Relaxed structures from a DFT study of interstitial O near the interface of amorphous Al2O3 on bixbyite In2O3(001)

They can include metastable forms and reference structures, such as a clean host or a free molecule. Learned potentials proposed many of the starting structures, and made any amorphous part.

A periodic cell (Al88In96O277, charge +2), relaxed in HSE06:
461
Lattice="10.1571 10.1571 0 -10.1571 10.1571 0 0 0 26.5713" pbc="T T T"
O -1.353 6.274 -0.002
O 1.574 11.268 0.027
O 6.9 11.332 0.044
O -0.597 13.34 0.003
O -0.146 2.935 0.134
O -3.673 4.074 0.071
O 1.885 4.505 0.245
O -3.707 14.123 0.185
O 1.942 14.653 0.186
O -6.225 9.393 0.342
O 3.848 9.437 0.344
O -0.864 1.892 0.756
In -7.443 7.677 0.886
In 2.657 7.766 0.97
In 0.092 15.078 1.036
In 0.369 19.804 0.953
In 7.614 7.754 1.137
In 0.192 9.803 1.101
In -2.298 12.816 1.14
In 2.73 2.819 1.218
In 0.114 5.043 1.165
In -4.917 5.462 1.178
In -2.57 7.729 1.157
In 2.71 12.958 1.202
In -2.747 2.832 1.348
In 5.371 5.419 1.262
In 5.225 10.645 1.28
In -4.878 10.705 1.268
O -0.23 1.376 1.909
O -0.863 11.371 2.119
O 1.158 16.566 2.122
O 1.222 6.471 2.188
O -3.858 9.063 2.155
O 6.308 9.06 2.165
O -5.968 14.202 2.241
O 4.244 14.15 2.216
O -6.186 6.749 2.33
O 4.015 6.782 2.333
O -1.43 4.07 2.431
O -8.38 9.083 2.39
O 1.708 9.165 2.439
O -3.404 6.279 2.493
O -1.097 8.631 2.488
O -6.537 11.507 2.531
O -1.408 14.274 2.478
O -3.345 16.503 2.522
O -1.059 18.956 2.452
O 3.669 11.481 2.561
O -3.682 11.86 2.645
O 1.373 3.719 2.685
O 6.484 11.785 2.737
O 1.388 13.769 2.661
In -2.341 10.266 3.35
In 2.626 15.382 3.32
In 2.693 5.272 3.364
In 7.76 10.163 3.434
In 0.493 17.904 3.646
In -4.644 7.744 3.676
In 5.494 7.713 3.701
In 0.475 7.781 3.696
In -0.179 12.824 3.681
In -0.094 2.79 3.791
In -5.244 12.832 3.771
In 4.839 12.827 3.821
In -7.478 10.292 3.979
In 2.646 10.307 4.015
In -2.401 5.249 4.071
In -2.353 15.368 4.058
O 8.791 11.446 4.718
O 1.371 1.707 4.841
O -1.064 6.796 4.803
O -6.154 8.711 4.75
O 3.993 8.715 4.768
O 1.342 11.862 4.842
O -3.711 13.833 4.825
O 6.433 13.823 4.79
O -1.06 16.986 4.782
O 3.669 4.131 4.921
O 1.721 6.363 4.904
O 6.75 9.145 4.911
O -3.373 9.172 4.864
O -1.415 11.43 4.874
O 3.635 14.293 4.913
O 1.723 16.515 4.872
O -3.849 6.429 5.232
O 6.323 6.416 5.236
O -8.899 9.118 5.176
O 1.247 9.115 5.235
O -0.982 4.061 5.253
O -6.058 11.477 5.262
O 4.068 11.478 5.308
O -0.944 14.195 5.254
In 0.174 0.483 6.218
In -2.406 2.693 6.213
In -7.483 7.775 6.22
In -2.409 7.783 6.23
In 2.665 7.776 6.248
In -4.928 9.964 6.22
In 0.142 10.661 6.244
In -2.38 12.853 6.238
In 0.156 15.744 6.227
In 0.152 5.602 6.255
In 7.744 7.746 6.25
In 5.195 9.952 6.251
In -7.445 12.85 6.255
In 2.659 12.861 6.261
In -4.929 15.048 6.263
In 5.204 15.059 6.255
O 1.267 4.044 7.187
O -6.067 6.439 7.199
O 4.098 6.436 7.203
O -0.981 9.12 7.181
O -3.821 11.52 7.181
O 6.345 11.511 7.152
O 1.261 14.213 7.221
O -0.98 19.279 7.152
O -3.366 4.123 7.535
O -6.519 9.206 7.535
O -1.037 1.728 7.562
O -1.433 6.363 7.551
O 6.401 8.748 7.64
O -3.755 8.754 7.626
O 3.63 9.2 7.562
O -8.442 11.432 7.579
O 1.705 11.439 7.6
O -1.043 11.891 7.647
O -3.353 14.282 7.564
O -1.419 16.511 7.556
O 1.331 16.98 7.632
O 1.33 6.814 7.665
O -6.126 13.82 7.682
O 4.022 13.822 7.67
In 2.685 5.243 8.447
In -2.408 10.329 8.414
In 7.756 10.322 8.394
In 2.675 15.407 8.45
In 0.493 2.703 8.752
In -5.298 7.798 8.762
In -0.212 7.794 8.78
In 4.859 7.789 8.777
In -4.576 12.863 8.794
In 0.492 12.864 8.788
In 5.568 12.863 8.779
In -0.202 17.944 8.769
In -2.396 5.249 9.092
In -7.477 10.323 9.113
In 2.669 10.328 9.13
In -2.382 15.402 9.11
O -1.049 3.659 9.841
O -3.744 6.826 9.831
O 6.42 6.822 9.838
O 1.325 8.767 9.897
O -1.434 9.218 9.932
O 8.73 9.215 9.914
O -3.361 11.452 9.941
O 6.795 11.451 9.912
O -6.142 11.89 9.927
O 4.017 11.894 9.933
O -1.038 13.831 9.887
O 1.333 18.917 9.883
O 1.701 4.126 9.966
O 3.634 6.39 9.967
O 1.71 14.289 9.991
O 3.633 16.549 9.962
O 1.248 1.368 10.336
O -3.794 4.07 10.288
O -0.971 6.433 10.319
O -6.07 9.158 10.312
O 4.081 9.159 10.32
O -3.783 14.229 10.308
O -0.956 16.595 10.326
O 1.254 11.53 10.366
In -2.375 2.717 11.272
In 2.678 2.688 11.34
In 0.136 4.884 11.294
In -4.907 5.613 11.284
In 5.255 5.614 11.292
In -7.472 7.827 11.308
In -2.434 7.803 11.279
In 2.68 7.829 11.312
In 7.728 7.794 11.278
In 0.117 10.01 11.315
In -4.962 10.699 11.329
In 5.193 10.694 11.325
In -2.366 12.882 11.296
In 0.149 15.049 11.323
In 0.122 20.16 11.298
In 2.682 12.85 11.36
O 6.294 9.144 12.21
O -3.864 9.153 12.223
O -6.029 14.207 12.159
O 4.139 14.204 12.178
O 1.233 6.437 12.337
O -0.984 1.375 12.36
O -0.978 11.543 12.386
O 1.246 16.594 12.36
O -1.407 4.126 12.616
O -3.354 6.374 12.592
O -1.063 8.782 12.629
O -8.476 9.203 12.646
O -3.739 11.987 12.624
O 6.418 11.969 12.614
O -3.35 16.529 12.607
O -1.059 18.931 12.622
O 1.35 3.657 12.731
O -6.122 6.884 12.681
O 4.029 6.881 12.684
O 1.68 9.202 12.664
O -1.387 14.29 12.657
O -6.532 11.478 12.833
O 3.619 11.477 12.848
O 1.374 13.822 12.771
In 2.726 5.279 13.377
In -2.483 10.306 13.432
In 7.676 10.291 13.415
In 2.755 15.439 13.408
In 0.395 7.759 13.788
In -5.234 12.916 13.844
In 4.928 12.893 13.85
In 0.391 17.914 13.791
In -0.168 2.733 13.901
In -4.631 7.753 13.924
In 5.512 7.755 13.929
In -0.154 12.9 13.937
In -2.28 5.316 14.14
In -2.269 15.479 14.165
In -7.59 10.228 14.265
In 2.555 10.233 14.29
O 3.812 4.257 14.802
O -1.231 6.988 14.849
O 3.918 14.467 14.837
O -3.169 8.965 14.867
O 6.983 8.963 14.858
O -1.228 17.147 14.878
O -5.976 9.076 14.974
O 4.159 9.066 14.983
O 1.063 1.415 15.06
O -3.438 3.561 15.056
O 1.065 11.581 15.099
O -3.419 13.76 15.088
O -4.017 6.156 15.243
O 2.124 6.286 15.243
O -1.473 11.293 15.202
O 8.678 11.283 15.184
O -4.336 11.445 15.178
O 5.793 11.404 15.201
O -0.815 4.169 15.308
O 6.122 6.166 15.256
O 2.156 16.432 15.257
O 1.098 8.908 15.438
O -0.781 14.327 15.371
O 1.121 19.068 15.413
Al -2.885 12.19 15.79
Al 7.25 12.154 15.776
Al -2.149 8.071 15.926
Al 7.988 8.079 15.936
Al -5.359 10.339 16.046
Al -0.012 0.176 16.072
Al -0.016 10.337 16.101
Al 4.764 10.308 16.089
Al -4.171 4.718 16.203
O -6.807 11.338 16.24
Al 3.045 4.934 16.273
O 3.336 11.334 16.283
Al -4.118 14.917 16.26
Al 3.107 15.114 16.306
O 1.59 3.872 16.414
O 1.659 14.047 16.453
Al 1.915 2.094 16.702
Al 0.037 4.774 16.706
Al 1.651 7.297 16.663
Al 1.737 17.479 16.659
Al 1.919 12.258 16.763
Al 0.107 14.936 16.752
O -1.028 9.062 16.915
O -1.013 19.213 16.895
O -5.521 14.264 17.112
O 0.091 6.502 17.2
O 4.638 14.239 17.163
O 0.195 16.668 17.224
O -3.1 7.618 17.34
O -2.725 4.858 17.355
O 7.053 7.625 17.355
O -2.679 15.058 17.403
O 0.631 1.086 17.511
O -4.498 9.982 17.516
O 0.633 11.232 17.548
O 7.297 12.21 17.544
O 2.837 6.116 17.631
O 5.55 9.903 17.587
O -2.816 12.26 17.559
O 3.049 16.389 17.604
O 1.433 8.484 18.027
O 1.473 18.713 17.975
O -0.413 3.932 18.298
Al -0.334 8.109 18.344
Al -0.273 18.296 18.318
Al -2.182 3.478 18.39
Al -2.688 6.288 18.371
Al -2.124 13.667 18.422
O -0.352 14.124 18.375
Al -2.572 16.505 18.396
O 2.454 2.771 18.452
Al -4.265 8.423 18.466
O 2.431 12.946 18.531
Al -5.985 13.354 18.539
Al 5.84 8.307 18.568
Al 4.149 13.379 18.608
Al -3.606 11.018 18.71
Al 6.497 10.98 18.702
O -5.948 8.214 18.94
O 4.134 7.977 18.972
O -4.194 6.486 19.234
Al -9.407 10.872 19.248
Al 1.088 3.588 19.314
Al -6.337 6.411 19.299
Al 2.585 8.692 19.337
Al -7.555 8.752 19.288
Al 0.751 10.834 19.281
Al 3.354 6.209 19.38
O 6.219 6.607 19.413
O -1.383 6.932 19.425
O -5.145 11.969 19.371
O 5.014 11.983 19.403
O -1.256 17.133 19.433
Al 1.1 13.719 19.473
O 4.293 4.558 19.646
O -3.315 9.416 19.568
O 6.811 9.418 19.581
O -0.426 9.502 19.619
O -0.412 19.69 19.586
O -3.248 3.912 19.706
O -3.208 14.067 19.729
O 4.205 14.734 19.721
O -7.721 10.433 19.777
O 2.455 10.393 19.764
O 7.717 11.61 20.031
O -2.443 11.595 20.053
O 2.22 17.413 20.12
O 0.301 2.201 20.154
O 1.876 4.858 20.24
O 0.281 12.304 20.202
O 2.11 7.303 20.296
Al -4.246 5.283 20.613
Al 8.229 9.842 20.621
O 1.818 14.862 20.625
Al -4.215 15.46 20.581
Al -1.921 9.835 20.66
Al 3.925 11.143 20.776
Al -6.21 11.171 20.758
Al -3.642 12.724 20.923
Al 6.462 12.711 20.9
O 4.285 6.239 21.213
O -5.752 6.362 21.19
Al -1.603 6.778 21.235
Al -1.655 16.969 21.224
Al 3.701 4.245 21.4
Al 1.563 16.457 21.429
Al -0.912 2.272 21.526
O -7.053 12.618 21.524
O 3.083 12.563 21.522
Al 3.611 14.351 21.487
Al 1.659 6.149 21.621
Al -0.855 12.412 21.622
O -2.868 5.683 21.705
O -4.61 11.378 21.734
O 5.54 11.354 21.738
O -2.875 15.846 21.741
O -2.268 8.361 21.799
O 7.865 8.4 21.795
O -6.439 9.504 21.775
O 3.749 9.47 21.78
O -4.701 14.091 21.785
O 5.43 14.084 21.788
O -0.146 16.325 21.947
O -0.118 6.104 21.979
O -1.003 10.679 22.047
O 9.183 10.693 21.973
O -2.412 2.947 22.09
O -2.369 13.118 22.114
Al -6.152 7.733 22.204
Al 3.983 7.695 22.187
O 0.136 3.378 22.509
O 0.206 13.53 22.565
O 2.497 4.681 22.666
O 2.379 17.421 22.744
Al 1.834 2.899 22.776
O 2.39 7.341 22.855
O 1.48 11.063 22.949
Al 1.882 12.929 22.906
Al -3.246 4.214 23.071
O -8.69 11.156 23.068
Al -3.218 14.403 23.077
O 2.788 14.583 23.067
Al 2.931 10.109 23.203
Al -7.218 10.183 23.193
Al -3.202 8.275 23.349
Al 6.917 8.323 23.341
Al -0.195 15.127 23.344
Al -0.036 0.045 23.356
Al -0.224 4.953 23.382
Al -0.007 10.196 23.418
O -4.929 7.737 23.508
O 5.211 7.727 23.495
Al -4.402 11.336 23.476
Al 5.707 11.329 23.477
O 0.131 18.713 23.927
O 0.108 8.538 23.976
O -3.251 9.998 23.995
O 6.887 10.036 24.032
O -6.019 11.053 24.13
O 4.089 11.058 24.132
O -1.716 14.878 24.137
O -1.73 4.635 24.188
O -4.046 5.369 24.163
O -3.986 12.878 24.177
O 6.154 12.864 24.176
O -4.04 15.532 24.189
O -2.197 7.344 24.447
O -2.221 17.574 24.429
O 0.841 5.855 24.547
Al 1.749 7.684 24.531
O 0.901 15.985 24.482
Al 1.78 17.774 24.456
O 1.728 3.166 24.568
O -7.579 9.246 24.579
O -0.691 1.042 24.737
O 2.492 9.323 24.67
O 1.672 13.134 24.686
O -0.674 11.148 24.82
Al 4.832 6.349 24.903
Al -5.306 6.376 24.878
Al 2.381 14.884 25.003
Al 2.335 4.892 25.149
Al -2.657 15.991 25.226
Al -2.677 5.776 25.258
Al 0.691 2.015 25.354
O 4.112 4.574 25.365
O 3.121 6.775 25.438
Al -0.698 7.737 25.41
Al -2.241 10.458 25.404
Al 7.905 10.547 25.432
O 3.17 16.969 25.397
Al -0.709 17.934 25.355
O 4.165 14.771 25.506
Al 0.441 12.333 25.63
Al -4.883 13.404 25.593
Al 5.252 13.4 25.569
Al -6.842 10.515 25.716
Al 3.199 10.609 25.753
O -4.11 6.741 26.28
O 6.033 6.727 26.298
O -1.554 9.091 26.336
O 8.654 9.169 26.315
O 0.904 18.149 26.27
O 0.876 8.034 26.35
O -8.472 11.141 26.393
O -5.932 12.13 26.447
O 4.224 12.133 26.45
O -1.363 16.52 26.521
O -3.21 11.279 26.554

A periodic cell (Al88In96O277, charge +1, net moment 1 μB), relaxed in HSE06:
461
Lattice="10.1571 10.1571 0 -10.1571 10.1571 0 0 0 26.5713" pbc="T T T"
O 1.583 11.268 0.022
O 7.006 11.3 0.002
O -0.573 3.172 0.053
O -3.684 4.029 0.117
O 1.916 4.432 0.249
O -3.714 14.138 0.152
O 1.932 14.615 0.156
O -6.286 9.457 0.328
O 3.887 9.461 0.359
In 0.382 19.746 0.847
In -7.404 7.675 0.877
In 2.674 7.771 0.952
In 0.097 15.07 1.024
In -2.365 2.787 1.109
In 0.099 4.952 1.11
In 7.626 7.757 1.133
In 0.198 9.802 1.091
In -2.307 12.823 1.125
In -4.843 5.425 1.228
In -2.561 7.733 1.15
In -4.884 10.708 1.243
In 5.298 10.713 1.246
In 2.717 12.949 1.2
In 2.72 2.792 1.266
In 5.378 5.424 1.271
O -0.798 1.09 1.68
O 1.21 6.443 2.142
O -3.861 9.072 2.136
O -0.863 11.374 2.106
O 1.178 16.55 2.107
O 6.32 9.083 2.151
O -5.943 14.198 2.245
O 4.202 14.174 2.223
O -6.153 6.755 2.327
O 4.023 6.791 2.338
O -8.39 9.068 2.342
O 0.253 1.417 2.385
O 1.718 9.159 2.427
O -1.062 18.922 2.445
O -1.393 4.088 2.542
O -3.381 6.308 2.513
O -1.094 8.641 2.484
O -6.519 11.496 2.548
O 3.697 11.49 2.546
O -1.416 14.274 2.467
O -3.338 16.511 2.518
O -3.682 11.867 2.63
O 6.562 11.878 2.623
O 1.379 13.767 2.647
O 1.418 3.73 2.741
In 2.707 5.291 3.35
In -2.341 10.272 3.333
In 2.635 15.379 3.311
In 7.753 10.233 3.402
In 0.491 17.907 3.611
In 5.513 7.743 3.683
In -4.646 7.757 3.669
In 0.483 7.761 3.662
In -0.178 12.822 3.667
In -5.234 12.837 3.776
In 4.908 12.834 3.765
In -0.07 2.927 3.941
In -7.505 10.306 3.966
In 2.667 10.315 3.99
In -2.345 15.376 4.05
In -2.397 5.25 4.079
O -6.16 8.728 4.742
O -1.054 6.814 4.813
O 4.006 8.724 4.763
O 8.777 11.479 4.765
O 1.353 11.862 4.828
O -3.698 13.842 4.824
O 6.433 13.832 4.822
O -1.049 16.985 4.78
O 1.385 1.741 4.909
O 3.687 4.147 4.929
O 1.727 6.371 4.899
O -3.376 9.185 4.854
O 6.768 9.177 4.895
O -1.411 11.432 4.865
O 3.652 14.292 4.902
O 1.728 16.526 4.858
O -3.849 6.442 5.237
O 6.332 6.435 5.229
O -8.908 9.134 5.154
O 1.256 9.118 5.214
O -0.936 14.198 5.245
O -6.052 11.488 5.266
O 4.1 11.492 5.278
O -1.013 4.112 5.377
In 0.166 0.499 6.22
In -2.421 2.688 6.241
In -7.485 7.786 6.202
In -2.407 7.796 6.22
In 2.673 7.791 6.232
In 7.757 7.765 6.229
In -4.93 9.972 6.211
In 5.204 9.963 6.236
In 0.155 10.662 6.225
In -2.371 12.86 6.229
In 2.68 12.864 6.231
In 5.203 15.061 6.247
In 0.163 15.752 6.212
In 0.161 5.647 6.282
In -7.423 12.861 6.274
In -4.919 15.066 6.255
O 1.28 4.067 7.202
O -6.069 6.446 7.193
O 4.101 6.448 7.203
O -0.976 9.134 7.178
O -3.814 11.528 7.179
O 6.333 11.514 7.181
O 1.27 14.219 7.207
O -0.972 19.286 7.158
O -6.522 9.21 7.533
O -1.416 16.521 7.55
O -1.041 1.729 7.596
O -3.376 4.131 7.559
O -1.436 6.394 7.573
O -3.754 8.764 7.622
O 6.409 8.753 7.63
O 3.638 9.211 7.557
O -8.441 11.443 7.602
O 1.717 11.447 7.587
O -1.034 11.897 7.637
O -3.346 14.289 7.559
O 1.335 16.99 7.624
O 1.34 6.843 7.674
O -6.114 13.836 7.695
O 4.02 13.825 7.671
In 2.69 5.254 8.448
In -2.403 10.338 8.403
In 7.755 10.324 8.403
In 2.677 15.412 8.437
In 0.497 2.712 8.758
In -5.299 7.802 8.752
In -0.215 7.81 8.784
In 4.864 7.798 8.767
In -4.569 12.868 8.79
In 0.5 12.872 8.77
In 5.564 12.873 8.788
In -0.201 17.948 8.761
In -2.396 5.257 9.098
In -7.478 10.326 9.116
In 2.672 10.335 9.12
In -2.378 15.409 9.1
O -3.748 6.834 9.834
O 6.421 6.828 9.836
O -1.046 3.669 9.852
O 1.326 8.777 9.901
O -1.436 9.229 9.934
O 8.73 9.216 9.921
O -3.356 11.456 9.939
O 6.794 11.453 9.926
O -6.137 11.895 9.93
O 4.016 11.897 9.937
O -1.034 13.832 9.88
O 1.331 18.919 9.886
O 1.706 4.135 9.977
O 3.638 6.398 9.968
O 1.711 14.295 9.985
O 3.632 16.552 9.958
O -3.791 4.075 10.303
O -0.97 6.442 10.332
O -6.071 9.16 10.311
O 4.082 9.164 10.317
O -3.778 14.234 10.306
O -0.955 16.598 10.324
O 1.249 1.372 10.352
O 1.253 11.535 10.358
In -2.374 2.719 11.277
In 2.679 2.692 11.342
In 0.137 4.889 11.299
In -4.911 5.617 11.282
In 5.255 5.616 11.287
In -7.474 7.827 11.304
In -2.436 7.807 11.279
In 2.682 7.835 11.31
In 7.729 7.795 11.277
In 0.118 10.017 11.313
In -4.96 10.702 11.324
In 5.195 10.696 11.326
In -2.365 12.885 11.29
In 0.148 15.049 11.315
In 0.122 20.161 11.3
In 2.68 12.853 11.355
O 6.293 9.144 12.214
O -3.867 9.155 12.223
O -6.026 14.209 12.161
O 4.135 14.206 12.177
O 1.236 6.44 12.342
O -0.985 1.375 12.368
O -0.978 11.545 12.386
O 1.243 16.592 12.359
O -1.406 4.126 12.623
O -3.358 6.377 12.596
O -1.065 8.787 12.63
O -8.478 9.199 12.649
O -3.738 11.988 12.622
O 6.418 11.969 12.623
O -3.352 16.53 12.606
O -1.06 18.931 12.626
O 1.352 3.66 12.739
O -6.126 6.883 12.681
O 4.028 6.883 12.684
O 1.679 9.205 12.664
O -1.388 14.291 12.653
O -6.533 11.477 12.836
O 3.617 11.476 12.849
O 1.37 13.821 12.766
In 2.729 5.281 13.381
In -2.486 10.304 13.432
In 7.674 10.289 13.42
In 2.75 15.437 13.405
In 0.391 7.761 13.786
In -5.235 12.912 13.843
In 0.389 17.91 13.793
In -0.166 2.732 13.906
In -4.634 7.749 13.924
In 5.511 7.752 13.929
In -0.155 12.899 13.932
In 4.924 12.89 13.852
In -2.285 5.312 14.142
In -2.274 15.475 14.163
In -7.594 10.226 14.267
In 2.554 10.231 14.291
O 3.814 4.254 14.805
O -1.234 6.984 14.846
O 3.902 14.456 14.833
O -3.171 8.958 14.867
O 6.981 8.957 14.863
O -1.234 17.142 14.878
O -5.98 9.069 14.972
O 4.157 9.061 14.983
O 1.057 1.406 15.063
O -3.442 3.555 15.062
O 1.059 11.577 15.096
O -3.426 13.751 15.088
O -4.025 6.147 15.245
O 2.129 6.28 15.25
O -1.479 11.285 15.202
O 8.673 11.274 15.19
O -4.341 11.435 15.178
O 5.788 11.398 15.206
O -0.822 4.161 15.314
O 6.119 6.158 15.255
O 2.152 16.429 15.257
O 1.095 8.904 15.437
O -0.789 14.32 15.367
O 1.116 19.06 15.418
Al 7.246 12.147 15.78
Al -2.891 12.18 15.79
Al -2.152 8.063 15.928
Al 7.982 8.069 15.941
Al -5.365 10.33 16.048
Al -0.018 0.165 16.076
Al -0.021 10.329 16.099
Al 4.76 10.3 16.093
Al -4.169 4.712 16.213
O -6.812 11.33 16.241
Al 3.04 4.922 16.278
O 3.33 11.325 16.279
Al -4.127 14.908 16.259
Al 3.098 15.105 16.304
O 1.585 3.861 16.409
O 1.649 14.039 16.448
Al 1.909 2.083 16.709
Al 0.032 4.762 16.713
Al 1.647 7.283 16.67
Al 1.727 17.468 16.664
Al 1.913 12.25 16.761
Al 0.096 14.926 16.751
O -1.03 9.053 16.915
O -1.019 19.203 16.901
O -5.527 14.254 17.116
O 0.084 6.492 17.198
O 4.632 14.23 17.158
O 0.184 16.655 17.221
O -3.101 7.607 17.342
O -2.725 4.85 17.361
O 7.045 7.613 17.358
O -2.689 15.046 17.401
O 0.627 1.071 17.514
O -4.508 9.965 17.516
O 0.629 11.221 17.544
O 7.294 12.199 17.548
O 2.824 6.1 17.64
O 5.545 9.892 17.591
O -2.825 12.246 17.558
O 3.033 16.374 17.607
O 1.429 8.47 18.032
O 1.463 18.696 17.985
O -0.417 3.922 18.303
Al -0.339 8.1 18.347
Al -0.284 18.284 18.327
Al -2.185 3.465 18.398
Al -2.687 6.28 18.378
Al -2.136 13.654 18.421
O -0.364 14.11 18.368
Al -2.583 16.492 18.4
O 2.445 2.765 18.453
Al -4.276 8.403 18.47
O 2.424 12.936 18.522
Al -5.992 13.345 18.546
Al 5.83 8.295 18.577
Al 4.144 13.366 18.604
Al -3.618 11.003 18.711
Al 6.494 10.968 18.709
O -5.961 8.195 18.939
O 4.125 7.963 18.977
O -4.196 6.482 19.235
Al 1.08 3.574 19.33
Al -6.363 6.397 19.306
Al -7.565 8.737 19.302
Al 2.58 8.678 19.347
Al 0.746 10.821 19.277
Al -9.416 10.856 19.254
Al 3.328 6.184 19.395
O 6.208 6.594 19.415
O -1.382 6.924 19.43
O -5.153 11.956 19.368
O 5.005 11.971 19.399
O -1.263 17.114 19.432
Al 1.091 13.708 19.465
O -3.324 9.403 19.566
O 6.805 9.408 19.587
O -0.433 9.493 19.614
O -0.422 19.677 19.595
O -3.261 3.901 19.703
O 4.283 4.544 19.653
O -3.224 14.052 19.724
O 4.198 14.725 19.711
O -7.726 10.422 19.774
O 2.449 10.383 19.76
O 7.71 11.6 20.036
O 0.283 2.182 20.147
O -2.451 11.583 20.051
O 2.209 17.402 20.138
O 1.871 4.86 20.236
O 0.272 12.291 20.192
O 2.1 7.299 20.313
Al -4.255 5.275 20.611
Al 8.222 9.827 20.64
O 1.81 14.857 20.601
Al -4.231 15.446 20.583
Al -1.929 9.821 20.659
Al 3.919 11.129 20.777
Al -6.227 11.163 20.763
Al -3.658 12.71 20.921
Al 6.45 12.705 20.903
O 4.268 6.222 21.218
O -5.767 6.347 21.188
Al -1.605 6.768 21.246
Al -1.657 16.947 21.226
Al 3.684 4.222 21.417
Al -0.931 2.252 21.526
O -7.064 12.616 21.512
O 3.074 12.555 21.506
Al 3.602 14.341 21.473
Al 1.569 16.435 21.457
Al 1.653 6.136 21.639
Al -0.874 12.395 21.608
O -2.878 5.676 21.695
O 5.528 11.348 21.736
O -4.625 11.366 21.732
O -2.882 15.826 21.735
O -2.278 8.354 21.794
O 7.854 8.373 21.784
O -6.435 9.486 21.777
O 3.74 9.454 21.778
O -4.711 14.077 21.785
O 5.416 14.078 21.784
O -0.149 16.303 21.949
O -0.12 6.099 21.988
O -1.007 10.664 22.04
O 9.157 10.68 22.001
O -2.429 2.938 22.089
O -2.383 13.101 22.107
Al -6.152 7.721 22.206
Al 3.973 7.681 22.189
O 0.118 3.373 22.471
O 0.189 13.512 22.544
O 2.469 4.649 22.678
Al 1.794 2.843 22.79
O 2.38 17.429 22.765
O 2.392 7.321 22.875
O 1.481 11.043 22.929
O -8.684 11.124 22.933
Al 1.863 12.91 22.876
O 2.742 14.588 23.028
Al -3.246 4.212 23.074
Al -3.229 14.383 23.076
Al 2.931 10.093 23.209
Al -7.235 10.168 23.187
Al -3.217 8.281 23.346
Al 6.909 8.288 23.33
Al -0.209 15.102 23.342
Al -0.006 0.064 23.38
Al -0.21 4.931 23.386
Al -0.007 10.185 23.41
O -4.935 7.733 23.506
O 5.201 7.705 23.489
Al -4.431 11.329 23.477
Al 5.711 11.324 23.478
O 0.111 18.703 23.911
O 0.11 8.529 23.97
O -3.268 10.003 23.989
O 6.881 10.005 24.003
O 4.093 11.044 24.125
O -6.056 11.069 24.122
O -1.727 14.842 24.136
O -1.738 4.657 24.154
O -4.044 5.37 24.166
O -3.998 12.867 24.17
O 6.15 12.863 24.174
O -4.053 15.51 24.185
O -2.207 7.364 24.44
O -2.231 17.513 24.397
O 0.893 15.966 24.475
Al 1.775 17.79 24.475
O 1.607 3.134 24.576
O 0.848 5.842 24.558
Al 1.75 7.672 24.554
O -7.667 9.312 24.609
O 2.495 9.317 24.68
O 1.663 13.111 24.654
O -0.673 1.032 24.773
O -0.674 11.146 24.805
Al 4.812 6.33 24.898
Al -5.312 6.356 24.897
Al 2.363 14.846 24.977
Al 2.3 4.824 25.14
Al -2.667 5.79 25.246
Al -2.679 15.948 25.237
O 4.078 4.56 25.287
Al -0.72 17.866 25.312
Al -0.709 7.75 25.412
Al -2.247 10.469 25.392
Al 7.934 10.484 25.379
O 4.144 14.765 25.446
O 3.185 17.015 25.409
O 3.125 6.789 25.481
Al 0.455 2.227 25.578
Al 0.444 12.325 25.625
Al -4.905 13.415 25.571
Al 5.265 13.42 25.576
Al -6.926 10.605 25.724
Al 3.22 10.604 25.758
O 0.9 18.08 26.235
O -4.117 6.723 26.292
O 6.022 6.71 26.289
O 0.87 8.052 26.345
O -1.559 9.112 26.33
O 8.647 9.091 26.264
O 4.24 12.138 26.433
O -5.956 12.15 26.44
O -8.572 11.255 26.468
O -3.221 11.292 26.538
O -1.375 16.481 26.512
O -1.366 6.307 26.552
O -0.603 13.33 26.562
